Relaxed structures from a DFT study of interstitial H in amorphous In-Ga-Zn oxide (In:Ga:Zn = 3:1:1)

They can include metastable forms and reference structures, such as a clean host or a free molecule. Learned potentials proposed many of the starting structures, and made any amorphous part.

A periodic cell (Ga14In42O98Zn14), relaxed in r2SCAN:
168
Lattice="12.9138 0 0 0 12.9138 0 0 0 12.9138" pbc="T T T"
In 10.262 11.103 0.029
O 9 12.747 0.017
O 3.675 12.592 0.289
Ga 5.174 0.797 0.426
O 4.077 2.439 0.42
O 8.526 9.87 0.357
O 11.278 1.783 0.48
Ga 9.373 1.532 0.614
O 1.171 5.982 0.644
O 11.647 8.482 0.743
In 2.031 2.504 0.805
O 11.264 5.096 1.037
Zn 2.324 8.887 0.957
In 0.05 12.772 1.039
O 8.546 6.167 1.059
O 5.982 5.184 1.182
O 6.399 11.918 1.197
Ga 2.882 5.778 1.258
O 1.078 10.883 1.292
O 6.253 8.322 1.47
O 6.248 1.641 1.632
O 3.635 7.363 1.673
O 3.79 10.107 1.707
O 11.356 11.371 1.74
In 12.463 6.686 1.78
Ga 12.54 9.766 1.833
Ga 11.861 2.65 2.039
O 1.777 0.663 2.096
O 0.659 3.26 2.149
In 5.212 3.46 2.068
In 7.334 10.11 2.131
O 3.156 4.263 2.22
O 0.989 8.36 2.214
In 2.892 11.841 2.314
Ga 7.323 0.232 2.393
O 8.95 1.279 2.416
In 9.809 5.067 2.618
In 7.075 6.596 2.572
O 12.074 0.859 2.866
In 4.645 8.652 3.049
O 8.403 11.659 3.018
O 10.813 3.368 3.321
In 10.29 12.55 3.279
O 8.284 8.503 3.353
O 7.992 5.013 3.589
O 11.014 6.619 3.566
O 11.95 9.37 3.554
O 0.812 6.091 3.692
In 1.86 4.128 3.902
Ga 1.425 7.864 3.944
O 5.974 10.081 3.929
O 5.718 7.092 4.006
In 0.899 0.753 4.051
O 5.33 3.306 4.077
O 3.884 12.485 4.132
O 6.708 0.683 4.168
In 10.189 8.541 4.16
O 1.124 11.557 4.334
O 3.167 8.016 4.416
Zn 4.409 1.635 4.561
Zn 8.278 1.743 4.606
O 2.413 2.123 4.556
O 10.765 11.15 4.828
Zn 6.792 4.316 4.945
O 9.966 0.931 5.042
Ga 12.583 10.447 5.042
In 5.916 11.902 5.036
In 12.177 5.721 5.216
In 11.258 2.592 5.343
O 0.215 3.798 5.303
In 7.331 9.031 5.319
O 0.636 8.731 5.37
In 4.356 6.613 5.522
O 2.978 4.837 5.619
O 10.504 4.579 5.732
In 2.679 11.532 5.798
O 12.832 1.194 5.931
O 8.056 3.123 6.041
O 9.246 8.382 6.007
O 7.554 11.062 6.119
Zn 1.37 2.481 6.296
O 5.747 5.235 6.342
O 5.017 1.754 6.428
In 9.74 12.012 6.391
O 5.857 8.125 6.54
O 4.647 11.682 6.705
O 0.374 6.524 6.81
O 2.794 9.736 6.75
O 12.659 10.927 6.819
Ga 1.651 8.283 6.89
In 4.353 3.765 7.049
Ga 9.357 4.262 7.106
O 3.098 7.071 7.226
Zn 1.858 5.278 7.253
O 8.402 0.458 7.445
In 6.924 1.948 7.433
O 2.088 12.708 7.413
Zn 6.776 6.631 7.535
In 4.665 9.616 7.536
O 2.681 2.46 7.6
In 0.041 12.87 7.815
O 10.894 0.086 7.92
O 10.498 2.877 7.858
Zn 9.468 8.814 7.929
In 3.922 0.617 7.987
O 8.173 5.31 7.971
O 9.514 10.714 8.066
Zn 12.324 9.791 8.332
In 7.385 11.676 8.365
O 5.759 3.258 8.609
O 3.297 4.775 8.638
O 0.932 8.565 8.586
O 5.91 0.389 8.696
Ga 9.67 1.346 8.661
O 10.884 5.371 8.677
O 6.227 10.087 8.73
O 0.551 4.544 8.828
In 12.592 6.664 8.841
Ga 3.785 6.594 8.976
O 8.061 7.896 8.961
O 11.164 8.293 8.993
Ga 11.805 3.687 9.071
O 5.636 6.437 9.22
O 0.102 1.93 9.372
O 8.14 2.241 9.423
O 4.122 8.589 9.365
In 2.034 3.023 9.513
O 12.576 11.446 9.485
Zn 6.572 4.728 9.614
In 9.267 6.333 9.595
In 10.353 11.675 9.788
O 3.522 1.441 10.062
O 2.281 6.81 10.072
In 6.278 8.524 10.064
O 8.277 11.805 10.248
In 5.982 1.838 10.261
In 2.274 8.898 10.305
O 10.347 0.888 10.39
O 8.253 4.886 10.738
Zn 9.194 3.066 10.836
O 11.19 3.568 10.889
O 12.516 6.385 11.042
O 2.354 11.34 11.047
Ga 0.472 11.153 11.133
O 10.516 10.102 11.197
In 12.104 1.518 11.305
Zn 2.682 0.356 11.421
O 5.906 3.689 11.352
In 11.607 8.343 11.418
O 0.544 9.333 11.412
In 1.527 5.666 11.539
O 9.956 6.993 11.546
O 2.132 3.667 11.566
O 5.933 10.114 11.653
O 5.987 0.45 11.75
O 6.725 7.266 11.751
Zn 4.113 3.9 11.887
Zn 11.12 5.247 12.02
In 7.299 11.71 12.044
O 12.173 12.204 12.08
O 3.359 8.759 12.208
O 1.073 1.178 12.368
In 4.144 10.712 12.418
O 3.688 5.726 12.456
In 7.404 4.701 12.639
O 8.69 3.015 12.742
In 8.49 7.88 12.753
In 4.977 7.401 12.885
